Relaxed structures from a DFT study of interstitial B at the perfect 60° dislocation in Si (Fd-3m)

They can include metastable forms and reference structures, such as a clean host or a free molecule. Learned potentials proposed many of the starting structures, and made any amorphous part.

The defect in the dipole's cell (BSi576, charge -1), relaxed in r2SCAN:
577
Lattice="18.2425 -18.9558 -1.0481 21.6862 18.9558 0.6063 0 0 15.3992" pbc="T T T"
Si 23.891 -0.405 -0.193
Si 26.049 0.446 -0.197
Si 17.623 -2.757 -0.061
Si 19.844 -16.197 0.026
Si 22.121 -15.397 0.033
Si 15.473 -3.591 0.01
Si 22.097 -3.56 -0.032
Si 24.306 -2.751 -0.014
Si 15.512 -15.419 0.09
Si 22.284 -13.03 0.079
Si 24.554 -12.27 0.116
Si 17.86 -12.242 0.102
Si 17.896 -9.883 0.116
Si 24.594 -9.877 0.111
Si 20.105 -9.081 0.089
Si 20.045 -6.719 0.055
Si 26.834 -6.656 0.12
Si 15.64 -5.941 0.093
Si 22.255 -5.925 0.052
Si 29.076 -3.312 0.135
Si 11.286 -3.176 0.149
Si 15.656 -13.068 0.153
Si 13.546 -9.134 0.188
Si 26.848 -9.08 0.167
Si 13.497 -6.819 0.154
Si 29.085 -5.766 0.183
Si 10.883 -0.927 0.334
Si 11.345 -9.858 0.359
Si 31.501 -2.59 0.356
Si 9.118 -6.142 0.487
Si 38.822 -0.426 0.545
Si 6.902 -6.784 0.606
Si 9.13 -3.855 0.593
Si 32.226 -0.283 0.609
Si 34.518 0.427 0.576
Si 4.971 -2.742 0.762
Si 34.978 2.759 0.759
Si 33.04 6.796 0.91
Si 5.423 -0.407 0.976
Si 7.698 0.313 1.043
Si 1.158 0.417 0.991
Si 30.813 3.927 1.002
Si 8.401 2.619 1.138
Si 30.813 6.199 1.052
Si 28.598 9.865 1.14
Si 28.716 3.047 1.242
Si 10.842 3.288 1.343
Si 10.843 5.74 1.297
Si 26.478 6.752 1.262
Si 13.084 9.055 1.311
Si 26.413 9.087 1.27
Si 24.289 13.068 1.345
Si 24.48 3.572 1.448
Si 17.679 5.913 1.423
Si 24.314 5.924 1.374
Si 13.095 6.631 1.357
Si 19.891 6.711 1.419
Si 19.832 9.075 1.393
Si 15.332 9.875 1.362
Si 22.045 9.877 1.368
Si 22.083 12.238 1.394
Si 15.367 12.277 1.354
Si 17.642 13.036 1.407
Si 24.437 15.421 1.421
Si 15.626 2.726 1.49
Si 22.325 2.743 1.517
Si 17.835 3.548 1.504
Si 17.794 15.407 1.452
Si 20.091 16.196 1.478
Si 29.16 0.828 1.593
Si 13.972 -0.454 1.674
Si 20.547 -0.412 1.71
Si 16.112 0.39 1.658
Si 22.729 0.399 1.705
Si 27.211 -0.333 1.782
Si 18.75 -3.565 1.881
Si 25.532 -3.513 1.943
Si 14.369 -2.803 1.929
Si 20.933 -2.76 1.868
Si 16.548 -16.233 1.991
Si 18.78 -15.394 1.962
Si 18.945 -13.035 2.015
Si 21.18 -12.234 2.006
Si 21.223 -9.868 2.013
Si 16.802 -9.089 2.046
Si 23.459 -9.081 2.026
Si 16.736 -6.737 2.018
Si 23.414 -6.704 1.987
Si 18.919 -5.924 1.972
Si 25.648 -5.894 2.023
Si 27.776 -2.645 2.005
Si 14.599 -12.247 2.086
Si 14.619 -9.912 2.108
Si 27.975 -9.924 2.111
Si 30.224 -6.624 2.131
Si 12.43 -6.179 2.132
Si 12.355 -3.898 2.054
Si 32.507 -5.871 2.237
Si 10.234 -9.147 2.321
Si 32.63 -3.481 2.27
Si 10.223 -6.849 2.377
Si 34.976 -2.749 2.354
Si 35.531 -0.424 2.476
Si 37.792 0.387 2.481
Si 31.284 0.722 2.493
Si 5.854 -5.962 2.555
Si 8.11 -2.948 2.554
Si 5.92 -3.633 2.655
Si 34.005 3.639 2.707
Si 10.836 -0.892 2.78
Si 31.803 2.981 2.833
Si 34.081 5.966 2.8
Si 2.192 -0.398 2.915
Si 4.474 0.412 2.948
Si 8.556 -0.666 2.964
Si 4.963 2.746 3.005
Si 29.71 6.869 3.009
Si 7.305 3.468 3.066
Si 7.426 5.857 3.097
Si 29.689 9.164 3.056
Si 27.668 3.696 3.25
Si 27.559 6.029 3.198
Si 9.712 6.597 3.198
Si 11.961 9.899 3.218
Si 25.317 9.913 3.191
Si 25.337 12.247 3.246
Si 12.151 2.625 3.322
Si 14.288 5.875 3.301
Si 21.015 5.917 3.347
Si 16.52 6.695 3.334
Si 23.202 6.724 3.299
Si 16.475 9.077 3.296
Si 23.137 9.079 3.284
Si 18.713 9.865 3.317
Si 18.755 12.235 3.329
Si 20.996 13.03 3.329
Si 19 2.75 3.448
Si 25.574 2.783 3.39
Si 14.399 3.493 3.38
Si 21.186 3.557 3.424
Si 21.165 15.391 3.392
Si 23.409 16.224 3.374
Si 12.686 0.306 3.502
Si 17.224 -0.42 3.623
Si 19.39 0.403 3.609
Si 23.895 -0.401 3.67
Si 26.057 0.462 3.668
Si 22.099 -3.558 3.813
Si 17.628 -2.763 3.795
Si 24.312 -2.746 3.833
Si 19.841 -16.197 3.875
Si 15.5 -15.427 3.927
Si 22.116 -15.389 3.881
Si 22.283 -13.025 3.928
Si 17.857 -12.247 3.949
Si 20.104 -9.082 3.936
Si 20.046 -6.719 3.9
Si 15.637 -5.95 3.947
Si 22.257 -5.924 3.898
Si 15.482 -3.596 3.855
Si 11.21 -2.991 3.864
Si 15.65 -13.072 3.99
Si 24.552 -12.264 3.963
Si 17.894 -9.887 3.964
Si 24.596 -9.873 3.959
Si 26.85 -9.078 4.016
Si 26.837 -6.655 3.97
Si 29.089 -5.77 4.03
Si 29.083 -3.322 3.983
Si 13.548 -9.172 4.065
Si 13.509 -6.863 4.058
Si 11.342 -9.89 4.21
Si 31.517 -2.649 4.197
Si 9.126 -6.087 4.329
Si 32.181 -0.34 4.325
Si 9.123 -3.789 4.42
Si 38.815 -0.434 4.393
Si 34.481 0.407 4.39
Si 6.91 -6.742 4.458
Si 4.991 -2.743 4.628
Si 34.963 2.741 4.594
Si 1.135 0.421 4.834
Si 30.823 3.814 4.814
Si 33.029 6.76 4.756
Si 5.522 -0.42 4.871
Si 30.814 6.109 4.881
Si 7.868 0.292 4.982
Si 8.434 2.626 4.999
Si 28.593 9.908 5.002
Si 26.428 6.857 5.086
Si 26.391 9.168 5.106
Si 28.719 2.996 5.221
Si 10.858 3.296 5.201
Si 10.85 5.745 5.15
Si 24.302 5.94 5.223
Si 13.1 6.632 5.207
Si 13.087 9.056 5.161
Si 19.831 9.078 5.245
Si 15.34 9.858 5.217
Si 22.045 9.878 5.219
Si 15.383 12.249 5.215
Si 22.081 12.24 5.247
Si 24.295 13.058 5.2
Si 15.616 2.726 5.336
Si 24.461 3.584 5.304
Si 17.676 5.912 5.273
Si 19.89 6.711 5.27
Si 17.653 13.017 5.264
Si 17.821 15.381 5.319
Si 24.448 15.416 5.284
Si 20.099 16.187 5.332
Si 22.308 2.755 5.364
Si 17.831 3.543 5.353
Si 13.842 -0.5 5.497
Si 16.01 0.378 5.492
Si 22.699 0.409 5.538
Si 20.539 -0.413 5.551
Si 27.221 -0.337 5.64
Si 18.752 -3.57 5.733
Si 20.933 -2.76 5.715
Si 16.537 -16.234 5.835
Si 18.772 -15.399 5.811
Si 23.411 -6.707 5.836
Si 18.924 -5.928 5.821
Si 12.283 -3.731 5.816
Si 25.529 -3.515 5.79
Si 14.371 -2.808 5.767
Si 27.775 -2.65 5.848
Si 18.94 -13.04 5.864
Si 14.606 -12.272 5.937
Si 21.176 -12.237 5.856
Si 21.22 -9.871 5.862
Si 16.803 -9.092 5.895
Si 23.456 -9.085 5.876
Si 16.742 -6.738 5.868
Si 12.381 -6.056 5.947
Si 25.644 -5.896 5.872
Si 14.632 -9.946 5.966
Si 27.974 -9.924 5.96
Si 30.223 -6.628 5.982
Si 32.511 -5.892 6.086
Si 32.638 -3.511 6.119
Si 10.24 -9.136 6.157
Si 10.214 -6.833 6.214
Si 34.976 -2.761 6.203
Si 31.376 0.659 6.241
Si 35.505 -0.433 6.307
Si 37.775 0.384 6.323
Si 29.077 0.895 6.268
Si 5.866 -5.945 6.416
Si 8.17 -2.943 6.428
Si 5.963 -3.616 6.521
Si 34.015 3.626 6.554
Si 34.085 5.954 6.646
Si 31.826 2.939 6.672
Si 2.156 -0.396 6.75
Si 4.424 0.422 6.76
Si 4.958 2.749 6.846
Si 29.717 6.851 6.831
Si 8.76 -0.721 6.922
Si 7.302 3.481 6.906
Si 7.423 5.865 6.942
Si 29.702 9.153 6.889
Si 27.57 3.913 7.024
Si 27.502 6.191 7.014
Si 9.71 6.601 7.046
Si 23.137 9.085 7.138
Si 11.96 9.897 7.067
Si 25.32 9.916 7.067
Si 25.347 12.252 7.11
Si 12.155 2.592 7.18
Si 25.571 2.791 7.229
Si 14.397 3.481 7.233
Si 14.286 5.865 7.153
Si 21.016 5.919 7.201
Si 16.52 6.687 7.188
Si 23.202 6.73 7.155
Si 16.476 9.067 7.154
Si 18.712 9.862 7.174
Si 18.752 12.232 7.194
Si 20.992 13.029 7.186
Si 23.393 16.222 7.224
Si 18.999 2.751 7.3
Si 21.185 3.558 7.281
Si 21.153 15.39 7.254
Si 17.214 -0.417 7.443
Si 12.751 0.279 7.427
Si 19.388 0.403 7.447
Si 23.812 -0.403 7.499
Si 25.954 0.433 7.478
Si 17.621 -2.758 7.639
Si 19.837 -16.202 7.726
Si 22.116 -15.399 7.732
Si 22.251 -5.926 7.746
Si 15.472 -3.593 7.709
Si 22.093 -3.561 7.66
Si 24.298 -2.742 7.674
Si 15.504 -15.431 7.783
Si 15.65 -13.08 7.847
Si 22.282 -13.033 7.778
Si 24.552 -12.272 7.815
Si 17.854 -12.248 7.798
Si 17.892 -9.889 7.813
Si 24.593 -9.879 7.809
Si 20.101 -9.084 7.786
Si 20.042 -6.722 7.752
Si 26.833 -6.659 7.817
Si 15.638 -5.945 7.791
Si 29.079 -3.321 7.826
Si 11.288 -3.173 7.849
Si 13.544 -9.143 7.883
Si 26.847 -9.083 7.865
Si 13.496 -6.825 7.851
Si 29.083 -5.774 7.879
Si 31.517 -2.661 8.023
Si 10.885 -0.924 8.034
Si 11.345 -9.871 8.051
Si 32.241 -0.371 8.109
Si 9.119 -6.134 8.189
Si 6.903 -6.773 8.308
Si 9.131 -3.849 8.293
Si 38.782 -0.422 8.262
Si 34.503 0.396 8.251
Si 34.973 2.73 8.439
Si 4.969 -2.741 8.465
Si 30.832 3.83 8.645
Si 33.04 6.78 8.592
Si 5.422 -0.407 8.679
Si 7.698 0.313 8.744
Si 1.133 0.414 8.7
Si 28.972 0.97 8.666
Si 30.831 6.124 8.715
Si 8.401 2.618 8.837
Si 28.593 9.878 8.844
Si 28.636 3.215 8.921
Si 10.843 3.285 9.041
Si 10.843 5.736 8.994
Si 26.436 6.833 8.995
Si 13.084 9.047 9.009
Si 26.392 9.147 8.988
Si 17.679 5.915 9.127
Si 24.301 5.934 9.079
Si 13.095 6.625 9.055
Si 19.892 6.711 9.124
Si 19.832 9.075 9.098
Si 15.337 9.854 9.072
Si 22.044 9.877 9.073
Si 15.375 12.246 9.075
Si 22.081 12.237 9.099
Si 17.642 13.029 9.126
Si 24.29 13.062 9.052
Si 24.437 15.417 9.127
Si 15.627 2.726 9.191
Si 22.314 2.75 9.221
Si 17.836 3.549 9.207
Si 24.468 3.579 9.154
Si 17.79 15.402 9.198
Si 20.083 16.194 9.196
Si 13.974 -0.455 9.377
Si 20.533 -0.412 9.417
Si 27.192 -0.294 9.422
Si 16.114 0.389 9.363
Si 22.708 0.406 9.415
Si 18.75 -3.566 9.58
Si 25.522 -3.506 9.626
Si 14.371 -2.804 9.629
Si 20.933 -2.76 9.565
Si 16.534 -16.233 9.693
Si 18.769 -15.397 9.659
Si 18.94 -13.036 9.712
Si 21.175 -12.236 9.703
Si 21.22 -9.869 9.709
Si 16.797 -9.096 9.743
Si 23.455 -9.085 9.723
Si 16.733 -6.742 9.716
Si 23.408 -6.705 9.682
Si 18.917 -5.926 9.669
Si 25.639 -5.896 9.715
Si 27.758 -2.63 9.678
Si 14.584 -12.266 9.779
Si 14.612 -9.926 9.803
Si 27.967 -9.938 9.808
Si 30.205 -6.648 9.83
Si 12.431 -6.181 9.829
Si 12.356 -3.9 9.752
Si 31.027 0.697 9.756
Si 32.49 -5.888 9.942
Si 10.24 -9.151 10.012
Si 32.577 -3.501 9.978
Si 10.225 -6.853 10.073
Si 34.924 -2.731 10.084
Si 35.42 -0.39 10.229
Si 37.721 0.392 10.197
Si 5.854 -5.959 10.259
Si 8.111 -2.947 10.255
Si 5.922 -3.631 10.356
Si 33.978 3.588 10.384
Si 10.838 -0.894 10.48
Si 31.783 2.844 10.508
Si 34.063 5.928 10.482
Si 2.184 -0.398 10.616
Si 4.469 0.41 10.648
Si 8.559 -0.666 10.664
Si 4.959 2.743 10.704
Si 29.731 6.844 10.674
Si 29.7 9.145 10.738
Si 7.302 3.463 10.764
Si 7.421 5.851 10.796
Si 27.649 3.767 10.936
Si 27.555 6.08 10.893
Si 9.709 6.588 10.895
Si 11.955 9.883 10.913
Si 25.314 9.92 10.926
Si 12.151 2.624 11.022
Si 14.287 5.873 11.003
Si 16.52 6.692 11.041
Si 23.201 6.724 11.009
Si 16.475 9.073 11.009
Si 23.137 9.079 10.99
Si 18.713 9.862 11.025
Si 18.756 12.231 11.042
Si 25.337 12.252 10.963
Si 20.997 13.03 11.036
Si 25.581 2.792 11.09
Si 14.398 3.492 11.08
Si 21.186 3.556 11.133
Si 21.015 5.916 11.055
Si 21.166 15.391 11.102
Si 23.41 16.222 11.08
Si 12.686 0.305 11.204
Si 19.001 2.749 11.153
Si 17.227 -0.42 11.331
Si 19.394 0.403 11.321
Si 23.922 -0.39 11.357
Si 26.093 0.472 11.359
Si 22.104 -3.552 11.51
Si 17.632 -2.763 11.496
Si 24.317 -2.74 11.528
Si 19.832 -16.198 11.573
Si 15.529 -15.377 11.632
Si 22.108 -15.396 11.579
Si 22.272 -13.035 11.627
Si 17.868 -12.228 11.647
Si 20.109 -9.075 11.634
Si 20.05 -6.712 11.599
Si 15.639 -5.951 11.646
Si 22.261 -5.919 11.596
Si 15.484 -3.597 11.554
Si 11.211 -2.994 11.563
Si 15.663 -13.036 11.691
Si 24.54 -12.282 11.662
Si 17.901 -9.874 11.662
Si 24.574 -9.899 11.658
Si 26.821 -9.121 11.713
Si 26.783 -6.719 11.665
Si 29.01 -5.873 11.725
Si 28.936 -3.482 11.664
Si 30.948 -0.485 11.702
Si 13.55 -9.174 11.762
Si 13.51 -6.864 11.755
Si 31.248 -2.796 11.824
Si 11.345 -9.897 11.902
Si 9.129 -6.093 12.026
Si 9.124 -3.794 12.119
Si 38.792 -0.426 12.088
Si 6.914 -6.754 12.151
Si 34.439 0.561 12.172
Si 4.996 -2.743 12.328
Si 35.002 2.84 12.314
Si 33.039 6.752 12.443
Si 1.12 0.423 12.529
Si 30.858 3.803 12.478
Si 5.527 -0.42 12.568
B 32.526 0.342 12.578
Si 30.827 6.096 12.554
Si 7.871 0.291 12.681
Si 8.434 2.625 12.698
Si 28.791 2.882 12.747
Si 28.602 9.892 12.689
Si 26.456 6.821 12.824
Si 26.406 9.141 12.828
Si 10.857 3.295 12.9
Si 10.848 5.744 12.85
Si 24.314 5.935 12.927
Si 13.097 6.632 12.908
Si 13.083 9.055 12.863
Si 19.832 9.072 12.949
Si 15.332 9.867 12.924
Si 22.045 9.876 12.923
Si 22.085 12.238 12.949
Si 15.369 12.264 12.925
Si 24.296 13.061 12.911
Si 15.615 2.724 13.038
Si 24.47 3.579 13.007
Si 17.676 5.908 12.978
Si 19.889 6.707 12.975
Si 17.641 13.027 12.967
Si 17.801 15.395 13.023
Si 24.454 15.418 12.987
Si 20.086 16.192 13.033
Si 29.369 0.624 13.118
Si 22.319 2.749 13.069
Si 17.831 3.541 13.057
Si 13.84 -0.502 13.198
Si 16.008 0.376 13.195
Si 22.743 0.407 13.246
Si 20.57 -0.409 13.257
Si 27.275 -0.337 13.349
Si 18.76 -3.564 13.434
Si 20.943 -2.758 13.417
Si 16.541 -16.222 13.539
Si 18.776 -15.394 13.513
Si 23.403 -6.712 13.539
Si 18.932 -5.921 13.521
Si 12.282 -3.736 13.516
Si 25.512 -3.528 13.496
Si 14.37 -2.811 13.466
Si 18.94 -13.035 13.565
Si 14.623 -12.243 13.644
Si 21.175 -12.237 13.557
Si 21.217 -9.871 13.563
Si 16.813 -9.079 13.596
Si 23.452 -9.09 13.576
Si 16.749 -6.728 13.568
Si 12.38 -6.062 13.645
Si 25.634 -5.91 13.573
Si 27.747 -2.674 13.557
Si 14.642 -9.923 13.668
Si 27.968 -9.928 13.661
Si 30.206 -6.63 13.68
Si 32.482 -5.829 13.776
Si 32.559 -3.41 13.787
Si 10.24 -9.151 13.853
Si 10.213 -6.845 13.911
Si 34.94 -2.709 13.88
Si 35.507 -0.385 14.021
Si 37.784 0.397 14.032
Si 5.871 -5.953 14.112
Si 8.172 -2.947 14.127
Si 5.966 -3.622 14.219
Si 31.481 0.894 14.177
Si 34.04 3.693 14.279
Si 2.162 -0.392 14.437
Si 34.101 6.006 14.358
Si 4.428 0.422 14.454
Si 4.958 2.749 14.544
Si 31.825 3.144 14.458
Si 29.731 6.831 14.517
Si 8.759 -0.723 14.622
Si 7.301 3.48 14.605
Si 7.421 5.863 14.642
Si 29.699 9.136 14.579
Si 27.68 3.688 14.681
Si 27.569 6.017 14.698
Si 9.709 6.599 14.747
Si 23.144 9.079 14.838
Si 11.956 9.896 14.769
Si 25.33 9.903 14.774
Si 25.354 12.244 14.813
Si 12.152 2.592 14.88
Si 25.591 2.774 14.927
Si 14.394 3.482 14.933
Si 14.283 5.867 14.854
Si 21.021 5.914 14.902
Si 16.516 6.689 14.889
Si 23.209 6.724 14.855
Si 16.473 9.07 14.853
Si 18.71 9.862 14.871
Si 18.752 12.231 14.885
Si 20.992 13.029 14.881
Si 21.158 15.39 14.942
Si 23.396 16.228 14.918
Si 19.003 2.748 15.001
Si 21.19 3.553 14.982
Si 17.221 -0.416 15.141
Si 12.747 0.278 15.126
Si 19.399 0.401 15.144
